Relaxed structures from a DFT study of the reaction Si-F + HBr → Si-Br + HF of one molecule with one Si-F bond in fluorosilicate glass (SiOF) with 7% F (modelled as Si36F8O68)

They can include metastable forms, forms that only their symmetry keeps from distorting, and reference structures, such as a clean host or a free molecule. Many lattices were held, and may come from another functional. Learned potentials proposed many of the starting structures, and made any amorphous part.

A cell of the film with the gas or its products, at a minimum along the reaction's path (1 Br, 8 F, 1 H, 68 O and 36 Si atoms), relaxed in r2SCAN+rVV10:
114
Lattice="11.8931 -0.1358 -0.2051 -0.1372 11.8298 0.1637 -0.206 0.1629 12.0272" pbc="T T T"
F 10.094 0.445 0.066
O 5.885 3.3 0.111
O 11.089 3.774 0.255
F 3.287 -0.013 0.647
Si 0.648 3.254 0.719
O 0.496 1.651 0.86
O 7.181 7.985 0.898
O 6.108 5.604 1.364
O 2.314 7.045 1.382
Si 5.577 4.079 1.49
O 3.988 4.044 1.83
O 1.3 3.913 2.022
Si 6.575 7.002 2.018
Si 3.312 11.459 2.338
O 4.222 10.13 2.455
O 5.269 7.706 2.648
O 6.396 3.343 2.673
Si 2.691 4.107 2.813
O 4.145 0.892 2.905
F 9.841 2.152 2.869
O 1.86 11.169 2.95
Si 2.068 6.983 2.975
O 11.585 0.323 3.098
O 7.699 6.753 3.16
O 0.496 7.164 3.3
Si 4.369 8.81 3.384
O 11.664 9.552 3.365
O 2.621 5.56 3.521
O 2.911 8.178 3.684
Si 10.532 1.206 3.928
O 2.746 2.916 3.906
Si 0.536 11.073 3.855
Si 11.555 8.075 4.006
O 10.01 7.634 4.093
Si 3.815 1.751 4.25
Si 6.519 3.026 4.239
Si 8.46 7.385 4.444
O 7.62 1.901 4.517
O 9.481 0.199 4.654
O 5.125 2.478 4.819
O 7.727 8.767 4.837
O 5.074 9.209 4.783
O 6.803 11.186 4.916
O 11.24 2.126 5.03
O 6.933 4.36 5.036
Si 7.986 0.503 5.2
O 3.276 0.742 5.363
Si 6.503 9.667 5.356
O 0.906 11.214 5.428
F 9.437 4.065 5.745
O 8.352 6.403 5.731
O 0.384 8.263 5.651
Si 8.091 4.848 6.04
Si 2.012 0.254 6.232
Si 0.062 2.582 6.637
O 0.645 4.091 6.57
O 7.923 0.611 6.806
O 1.271 1.539 6.84
F 6.416 9.569 6.933
Si 0.223 8.088 7.236
O 0.216 6.511 7.54
O 10.725 8.681 7.456
O 7.695 4.493 7.552
O 2.7 5.49 7.553
O 2.431 11.154 7.566
O 10.952 2.308 7.686
Si 1.1 5.171 7.667
F 11.268 11.173 7.814
O 1.443 8.757 8.066
O 5.171 4.712 8.254
O 8.863 10.421 8.296
Si 10.394 9.953 8.38
Si 8.078 11.847 8.434
Si 3.869 5.565 8.681
Si 2.278 10.017 8.666
Si 6.684 4.57 8.806
F 9.371 6.747 8.755
O 4.345 7.079 8.919
O 9.12 1.073 9.083
O 0.844 4.553 9.147
O 3.749 9.563 9.123
Si 10.397 2.054 9.163
O 6.726 11.642 9.288
Br 3.704 1.835 9.372
O 6.793 3.25 9.73
O 7.114 5.866 9.693
O 9.951 3.454 9.843
O 10.865 9.698 9.9
Si 4.252 8.291 9.976
O 1.498 10.567 9.982
H 2.953 0.876 10.116
O 3.262 5.004 10.084
Si 8.511 6.596 10.072
O 11.463 1.315 10.154
Si 1.701 4.85 10.485
O 5.68 8.55 10.637
O 8.246 8.067 10.658
Si 6.437 11.615 10.881
Si 0.321 10.073 10.978
O 9.342 5.687 11.11
O 1.191 6.242 11.141
F 4.912 11.272 11.124
O 3.195 7.967 11.158
Si 6.903 2.815 11.297
Si 9.623 4.102 11.296
O 6.88 1.205 11.404
O 1.462 3.656 11.516
Si 7.04 8.799 11.455
O 7.286 10.4 11.552
Si 11.411 0.706 11.659
O 0.732 8.732 11.758
O 8.302 3.385 11.896
Si 1.813 7.542 11.867
O 0.037 11.211 12.082

A cell of the film with the gas or its products, at a minimum along the reaction's path (1 Br, 8 F, 1 H, 68 O and 36 Si atoms), relaxed in r2SCAN+rVV10:
114
Lattice="11.8931 -0.1358 -0.2051 -0.1372 11.8298 0.1637 -0.206 0.1629 12.0272" pbc="T T T"
F 10.013 0.282 0.006
O 5.885 3.411 -0.013
O 11.042 3.869 0.276
F 3.189 9.859 0.259
Br 3.62 1.016 0.565
Si 0.569 3.251 0.698
O 7.263 8.024 0.802
O 0.293 1.668 0.864
O 6.17 5.666 1.327
O 2.307 7.113 1.253
Si 5.572 4.161 1.389
O 3.977 4.191 1.689
Si 6.63 7.083 1.948
O 1.312 3.891 1.964
O 5.32 7.832 2.515
O 6.312 3.345 2.571
O 4.415 10.332 2.598
Si 3.534 11.687 2.591
Si 2.71 4.188 2.713
Si 2.092 7.086 2.846
F 9.877 2.171 2.85
O 2.012 11.335 2.969
O 7.731 6.867 3.113
O 11.681 0.396 3.16
O 0.527 7.295 3.189
Si 4.441 8.89 3.341
O 2.607 5.652 3.4
O 4.361 0.88 3.468
O 2.955 8.283 3.529
O -0.046 9.821 3.649
O 2.848 3.038 3.84
Si 10.531 1.208 3.919
Si 11.616 8.174 3.949
Si 0.712 11.213 3.907
O 10.052 7.793 3.964
Si 6.586 3.115 4.134
O 7.497 1.82 4.338
Si 8.532 7.475 4.384
O 9.43 0.184 4.542
Si 3.918 2.034 4.516
O 7.319 4.396 4.754
O 5.117 9.093 4.802
O 5.204 2.901 4.942
O 7.791 8.824 4.854
O 6.75 11.158 5.018
Si 7.949 0.507 5.123
O 11.159 2.102 5.085
Si 6.512 9.617 5.404
O 1.179 11.41 5.447
O 0.379 8.213 5.618
O 8.491 6.474 5.663
O 3.334 1.281 5.792
F 9.65 4.197 5.884
Si 8.242 4.912 5.956
Si 2.08 0.478 6.4
O 0.538 4.138 6.528
O 7.984 0.766 6.719
Si -0.051 2.636 6.682
O 1.134 1.605 7.031
F 6.418 9.455 6.975
Si 0.212 8.129 7.204
O 7.612 4.513 7.378
O 10.705 8.714 7.419
O 2.655 5.429 7.495
Si 1.046 5.182 7.637
O 0.235 6.572 7.596
O 10.809 2.393 7.7
F 11.277 11.206 7.685
O 2.521 11.323 7.682
O 1.435 8.885 7.938
Si 8.208 0.116 8.173
O 5.113 4.601 8.2
O 8.861 10.526 8.18
Si 10.383 10.025 8.297
Si 3.824 5.472 8.622
Si 2.294 10.067 8.639
Si 6.655 4.55 8.678
F 9.41 6.679 8.741
O 4.365 6.977 8.809
O 3.746 9.498 9.04
O 9.028 1.142 9.101
O 0.779 4.512 9.091
O 6.677 11.706 9.118
Si 10.32 2.107 9.188
O 7.072 5.867 9.536
O 6.838 3.257 9.635
O 10.826 9.828 9.83
O 9.931 3.52 9.868
Si 4.181 8.182 9.862
O 3.184 4.911 10.019
Si 8.446 6.593 9.992
O 1.504 10.546 9.966
O 11.372 1.312 10.143
Si 1.618 4.779 10.446
O 8.135 8.095 10.476
O 5.533 8.454 10.676
Si 6.356 11.657 10.697
F 4.79 11.346 10.789
O 3.012 7.775 10.879
Si 0.293 10.08 10.927
O 9.181 5.713 11.13
Si 6.882 2.84 11.21
O 1.067 6.122 11.159
O 6.744 1.224 11.285
Si 9.568 4.148 11.32
Si 6.955 8.794 11.344
O 1.356 3.559 11.449
O 7.122 10.41 11.388
Si 11.329 0.667 11.636
O 0.581 8.65 11.6
Si 1.696 7.494 11.745
H 3.489 10.611 11.748
O 8.282 3.327 11.876
O 0.048 11.212 12.053

A cell of the film after the reaction, with the volatile product taken out (1 Br, 7 F, 68 O and 36 Si atoms), relaxed in r2SCAN+rVV10:
112
Lattice="11.8931 -0.1358 -0.2051 -0.1372 11.8298 0.1637 -0.206 0.1629 12.0272" pbc="T T T"
F 9.954 0.368 -0.067
O 5.875 3.355 0.033
O 11.041 3.915 0.292
Br 3.355 0.732 0.356
Si 0.549 3.271 0.717
O 0.25 1.691 0.83
O 7.228 8.031 0.823
O 6.157 5.638 1.304
O 2.273 6.976 1.328
Si 5.563 4.132 1.414
O 3.966 4.141 1.713
Si 6.628 7.043 1.945
O 1.293 3.839 2.015
O 4.251 10.158 2.333
Si 3.452 11.567 2.436
O 6.315 3.362 2.619
O 5.32 7.743 2.575
Si 2.707 4.1 2.747
F 9.938 2.169 2.778
Si 2.071 6.975 2.926
O 11.718 0.387 3.146
O 7.757 6.807 3.083
O 2.006 11.247 3.06
O 4.394 0.784 3.211
O 0.509 7.213 3.262
Si 4.393 8.842 3.281
O 2.592 5.543 3.482
O 2.948 8.179 3.577
O -0.102 9.767 3.617
O 2.874 2.9 3.817
Si 10.584 1.243 3.883
Si 0.664 11.145 3.932
O 10.037 7.755 4.025
Si 11.6 8.134 3.981
Si 6.567 3.102 4.181
Si 3.938 1.819 4.379
O 7.657 1.95 4.39
Si 8.493 7.468 4.369
O 9.501 0.222 4.539
O 7.722 8.835 4.736
O 5.07 9.279 4.686
O 6.811 11.25 4.847
O 5.214 2.632 4.918
O 7.08 4.451 4.883
O 11.202 2.18 5.022
Si 8.015 0.558 5.092
Si 6.5 9.729 5.266
O 1.025 11.295 5.509
O 3.338 0.948 5.572
O 0.405 8.237 5.635
O 8.398 6.505 5.674
F 9.529 4.192 5.755
Si 8.153 4.943 5.971
Si 2.044 0.395 6.347
O 0.558 4.2 6.519
Si 0.008 2.681 6.623
O 7.982 0.7 6.696
F 6.414 9.613 6.842
O 1.233 1.67 6.883
Si 0.222 8.159 7.221
O 10.712 8.756 7.395
O 7.668 4.555 7.45
O 2.662 5.492 7.527
O 0.224 6.602 7.616
O 10.893 2.401 7.663
Si 1.055 5.225 7.651
O 2.438 11.351 7.737
F 11.318 11.23 7.82
O 1.424 8.902 7.997
Si 8.229 0.113 8.171
O 5.149 4.738 8.182
O 8.893 10.527 8.233
Si 10.407 10.017 8.345
Si 6.669 4.622 8.715
Si 3.825 5.519 8.663
F 9.401 6.753 8.718
Si 2.271 10.095 8.704
O 9.052 1.193 9.032
O 4.251 7.03 8.981
Si 10.365 2.122 9.143
O 0.795 4.537 9.1
O 3.734 9.548 9.076
O 6.719 11.708 9.142
O 7.09 5.931 9.582
O 6.796 3.315 9.658
O 9.982 3.518 9.865
O 10.846 9.711 9.864
O 3.224 4.838 10.022
Si 8.484 6.645 10.002
Si 4.198 8.294 9.971
O 11.397 1.296 10.098
O 1.499 10.531 10.058
Si 1.654 4.81 10.443
O 8.215 8.132 10.543
O 5.634 8.535 10.62
Si 6.405 11.661 10.726
F 4.868 11.316 10.837
O 1.212 6.247 11.043
Si 0.273 10.063 10.995
O 9.25 5.74 11.093
Si 6.887 2.856 11.219
O 3.138 8.044 11.166
O 6.807 1.244 11.283
Si 9.591 4.17 11.3
Si 7.016 8.839 11.374
O 7.221 10.447 11.434
O 1.344 3.645 11.489
Si 11.287 0.692 11.604
Si 1.764 7.541 11.833
O 0.641 8.701 11.771
O 8.285 3.388 11.855
O -0.05 11.213 12.081

A cell of the film with the gas or its products, at a minimum along the reaction's path (1 Br, 8 F, 1 H, 68 O and 36 Si atoms), relaxed in r2SCAN+rVV10:
114
Lattice="12.0532 0.0236 -0.2607 0.0233 12.0602 -0.1696 -0.2632 -0.1715 11.6149" pbc="T T T"
O 5.674 3.655 -0.162
Si 4.092 11.274 -0.079
O 10.875 2.546 0.112
O 3.126 7.337 0.081
O 8.943 0.798 0.457
O 11.077 8.456 0.471
O 5.576 11.016 0.536
O 7.083 7.091 0.634
O 3.476 2.573 0.922
O 3.138 0.006 1.146
Si 4.657 3.683 1.08
Si 9.866 1.89 1.21
O 4.002 5.129 1.203
Si 3.315 6.553 1.472
Si 2.913 1.406 1.904
O 8.853 2.968 1.855
Si 10.652 8.371 2.026
O 1.83 6.422 2.071
Si 7.836 6.991 2.062
O 9.088 8.004 2.147
Si 6.058 11.234 2.054
O 1.358 1.587 2.245
O 10.787 1.235 2.347
O 8.373 5.485 2.251
F 7.429 10.486 2.264
O 5.488 3.289 2.43
O 6.234 0.74 2.559
O 4.257 7.314 2.551
O 11.529 7.208 2.736
O 10.953 9.821 2.676
Si 8.872 4.145 2.959
O 4.902 10.602 2.971
O 6.789 7.306 3.247
Si 0.187 1.281 3.312
O 3.8 1.468 3.282
Si 5.366 1.911 3.285
Si 0.906 6.533 3.377
O 10.378 4.293 3.498
Si 5.281 7.3 3.808
O 0.422 11.879 3.791
Si 11.484 10.679 3.938
O 0.775 5.033 3.953
O 7.936 3.778 4.228
O 2.694 9.779 4.23
Si 11.741 4.036 4.301
Si 4.285 10.04 4.334
O 0.173 2.48 4.405
O 1.609 7.429 4.522
O 5.012 8.636 4.681
O 10.221 11.32 4.708
O 5.977 2.124 4.765
O 5.043 6.054 4.829
O 8.518 1.296 4.95
Si 7.497 2.535 5.143
Si 1.678 8.911 5.158
O 0.246 9.646 5.16
F 7.392 10.017 5.541
O 4.533 11.114 5.501
Si 9.549 0.387 5.808
O 11.549 4.405 5.868
F 11.347 7.001 6.086
F 10.654 1.352 6.399
Si 4.792 5.853 6.415
F 7.528 2.943 6.668
O 3.677 4.677 6.654
O 2.175 8.796 6.689
Si 11.877 5.683 6.793
O 8.805 11.746 6.864
Si 7.614 10.67 6.971
O 4.22 7.192 7.103
Si 4.71 11.159 7.098
O 6.159 5.462 7.167
O 1.409 5.865 7.295
O 6.274 11.455 7.409
Si 3.395 8.44 7.687
O 3.743 0.271 7.834
Si 2.526 4.799 7.779
O 4.366 9.732 7.776
O 8.001 9.482 7.992
O 1.734 3.435 8.119
O 8.525 5.507 8.234
O 11.161 5.513 8.209
H 0.173 9.681 8.204
Br 0.238 11.089 8.404
Si 6.954 5.281 8.557
F 3.241 5.283 9.115
Si 9.854 5.456 9.141
O 6.695 3.821 9.188
O 2.871 8.095 9.174
Si 3.618 0.963 9.285
O 4.551 2.283 9.294
O 11.73 2.384 9.26
Si 1.237 2.723 9.488
O 2.099 1.382 9.645
Si 8.388 9.685 9.559
O 9.289 1.489 9.653
O 6.533 6.373 9.663
O 9.947 9.329 9.805
O 8.054 11.225 9.87
O 9.845 4.086 9.972
Si 10.384 2.581 10.132
Si 5.879 2.77 10.082
F 0.09 7.988 10.149
O 9.914 6.698 10.177
O 4.094 -0.102 10.381
O 6.78 1.471 10.41
Si 8.177 0.68 10.526
Si 10.687 8.079 10.51
O 7.554 8.694 10.495
F 1.495 3.736 10.684
O 5.04 8.174 10.713
Si 3.437 8.266 10.68
Si 6.495 7.519 10.786
O 3.048 9.741 11.208

A cell of the film with the gas or its products, at a minimum along the reaction's path (1 Br, 8 F, 1 H, 68 O and 36 Si atoms), relaxed in r2SCAN+rVV10:
114
Lattice="12.0532 0.0236 -0.2607 0.0233 12.0602 -0.1696 -0.2632 -0.1715 11.6149" pbc="T T T"
Si 4.042 11.278 -0.125
O 2.764 7.296 0.032
O 10.875 2.678 0.059
O 8.952 0.919 0.427
O 7.466 7.151 0.395
O 5.56 11.137 0.437
O 11.195 8.248 0.513
O 3.535 2.568 0.826
Si 4.606 3.775 1.018
O 3.088 0.025 1.091
Si 9.897 2.001 1.17
O 3.84 5.16 1.232
Si 3.166 6.591 1.468
Si 2.943 1.447 1.836
O 8.878 3.053 1.847
Si 7.946 7.067 1.937
Si 6.06 11.322 1.954
Si 10.725 8.385 2.058
F 7.412 10.535 2.145
O 1.404 1.711 2.189
O 8.504 5.587 2.212
O 1.746 6.472 2.185
O 9.136 8.129 2.19
O 10.841 1.347 2.29
O 5.502 3.375 2.325
O 4.17 7.437 2.414
O 6.286 0.818 2.469
O 11.104 9.868 2.589
Si 8.952 4.241 2.934
O 11.512 7.268 2.924
O 4.887 10.708 2.867
O 6.724 7.316 2.958
O 3.856 1.52 3.197
Si 5.416 1.994 3.184
Si 0.24 1.381 3.256
O 10.469 4.345 3.447
Si 0.904 6.623 3.541
Si 5.262 7.362 3.619
O 0.497 11.966 3.7
Si 11.561 10.769 3.85
O 8.009 3.907 4.21
O 0.826 5.138 4.163
Si 11.77 4.078 4.346
O 2.774 9.898 4.308
Si 4.373 10.118 4.265
O 0.241 2.545 4.386
O 5.111 8.701 4.508
O 10.251 11.419 4.533
O 4.995 6.125 4.649
O 1.667 7.568 4.607
O 6.041 2.227 4.655
O 8.584 1.415 4.909
Si 7.544 2.642 5.086
Si 1.725 9.059 5.229
O 0.299 9.806 5.162
O 4.765 11.155 5.424
F 7.633 9.89 5.622
Si 9.635 0.468 5.694
O 11.462 4.389 5.908
F 11.286 6.995 5.905
Si 4.724 5.935 6.24
F 10.797 1.374 6.268
O 3.588 4.783 6.499
F 7.52 3.023 6.617
Si 11.781 5.741 6.743
O 2.189 8.989 6.781
O 8.967 11.801 6.776
O 4.161 7.286 6.907
O 6.089 5.55 7.002
Si 7.83 10.685 6.979
Si 4.901 11.184 7.025
O 1.314 5.931 7.254
O 6.46 11.454 7.354
O 3.926 0.303 7.732
Si 2.459 4.864 7.657
Si 3.478 8.527 7.653
O 4.515 9.766 7.704
O 1.702 3.481 7.988
O 11.022 5.687 8.133
O 8.267 9.626 8.112
O 8.414 5.554 8.175
Si 6.831 5.374 8.424
O 6.489 3.924 9.039
F 3.211 5.335 8.981
Si 9.743 5.602 9.09
Si 3.567 0.934 9.172
O 11.691 2.527 9.2
O 3.102 8.112 9.169
O 1.989 1.278 9.303
Si 1.224 2.695 9.325
O 4.433 2.284 9.356
O 6.39 6.502 9.493
Br 0.068 8.756 9.53
O 9.229 1.648 9.632
Si 8.12 9.876 9.714
O 9.799 4.241 9.943
O 7.821 11.444 9.872
Si 5.755 2.918 10.043
Si 10.354 2.738 10.086
O 9.696 6.903 10.056
O 3.939 11.879 10.098
O 6.916 8.975 10.26
Si 8.105 0.875 10.53
O 6.735 1.719 10.487
O 9.453 9.479 10.518
F 1.706 3.547 10.571
Si 10.468 8.221 10.596
Si 6.392 7.527 10.73
Si 3.382 8.178 10.756
F 0.257 5.866 10.957
H 1.054 6.351 11.143
O 4.869 7.749 11.172
O 3.088 9.673 11.275
O 5.299 3.746 11.353

A cell of the film after the reaction, with the volatile product taken out (1 Br, 7 F, 68 O and 36 Si atoms), relaxed in r2SCAN+rVV10:
112
Lattice="12.0532 0.0236 -0.2607 0.0233 12.0602 -0.1696 -0.2632 -0.1715 11.6149" pbc="T T T"
Si 4.134 11.301 -0.14
O 10.917 2.618 0.037
O 2.747 7.403 0.058
O 8.945 0.929 0.437
O 7.481 7.121 0.39
O 11.172 8.23 0.526
O 5.626 11.128 0.478
O 3.49 2.581 0.781
Si 4.549 3.804 0.979
O 3.138 0.021 1.065
O 3.761 5.179 1.149
Si 9.91 2.006 1.162
Si 3.099 6.614 1.43
Si 2.922 1.443 1.792
O 8.919 3.111 1.793
Si 7.931 7.075 1.945
Si 6.075 11.373 2.002
O 1.371 1.654 2.137
Si 10.699 8.385 2.071
O 1.68 6.468 2.154
O 9.105 8.159 2.193
O 10.82 1.361 2.314
O 5.424 3.429 2.311
O 8.518 5.616 2.268
F 7.442 10.634 2.264
O 4.114 7.395 2.432
O 6.245 0.889 2.463
O 11.1 9.865 2.592
Si 8.957 4.242 2.94
O 6.685 7.336 2.928
O 11.465 7.257 2.943
O 4.892 10.755 2.9
Si 0.237 1.371 3.248
O 3.8 1.555 3.172
Si 5.351 2.051 3.173
O 10.456 4.319 3.507
Si 0.873 6.623 3.528
Si 5.228 7.356 3.607
O 0.476 11.964 3.712
Si 11.544 10.764 3.86
O 7.984 3.858 4.175
O 0.814 5.145 4.165
O 2.748 9.91 4.283
Si 4.35 10.126 4.269
O 0.282 2.546 4.366
Si 11.786 4.066 4.364
O 5.073 8.699 4.494
O 10.222 11.403 4.531
O 1.646 7.575 4.58
O 5.959 2.275 4.654
O 5.022 6.118 4.651
O 8.468 1.342 4.876
Si 7.486 2.616 5.063
Si 1.716 9.059 5.213
O 0.286 9.805 5.174
O 4.717 11.142 5.454
F 7.554 9.897 5.632
Si 9.564 0.45 5.665
O 11.519 4.359 5.939
F 11.324 6.965 5.987
F 10.693 1.419 6.204
Si 4.775 5.926 6.243
O 3.663 4.751 6.514
F 7.506 2.999 6.595
Si 11.855 5.701 6.783
O 2.209 8.966 6.754
O 8.932 11.785 6.77
O 4.199 7.272 6.912
O 6.156 5.557 6.989
Si 7.776 10.691 6.988
Si 4.859 11.185 7.052
O 1.39 5.895 7.265
O 6.418 11.48 7.373
Si 3.484 8.504 7.647
Si 2.533 4.824 7.67
O 4.501 9.76 7.733
O 3.87 0.295 7.758
O 1.756 3.445 7.995
O 8.5 5.531 8.143
O 8.206 9.623 8.114
O 11.138 5.616 8.204
Si 6.909 5.385 8.405
F 3.284 5.283 8.997
O 6.564 3.955 9.06
Si 9.802 5.555 9.093
O 3.088 8.071 9.148
Si 3.615 0.98 9.197
O 11.697 2.467 9.156
O 4.488 2.336 9.278
Si 1.228 2.707 9.342
O 2.048 1.326 9.437
O 6.502 6.539 9.455
O 9.231 1.614 9.624
Br 0.117 8.668 9.573
Si 8.105 9.872 9.72
O 7.818 11.439 9.891
Si 5.785 2.949 10.032
O 9.837 4.197 9.951
Si 10.374 2.682 10.067
O 9.772 6.84 10.081
O 4.067 -0.085 10.302
O 6.913 8.989 10.316
Si 8.099 0.872 10.539
O 6.744 1.737 10.489
O 9.462 9.45 10.473
F 1.563 3.673 10.559
Si 10.479 8.205 10.601
Si 6.412 7.515 10.726
Si 3.395 8.175 10.733
O 4.874 7.676 11.119
O 3.195 9.714 11.166
O 5.279 3.755 11.337
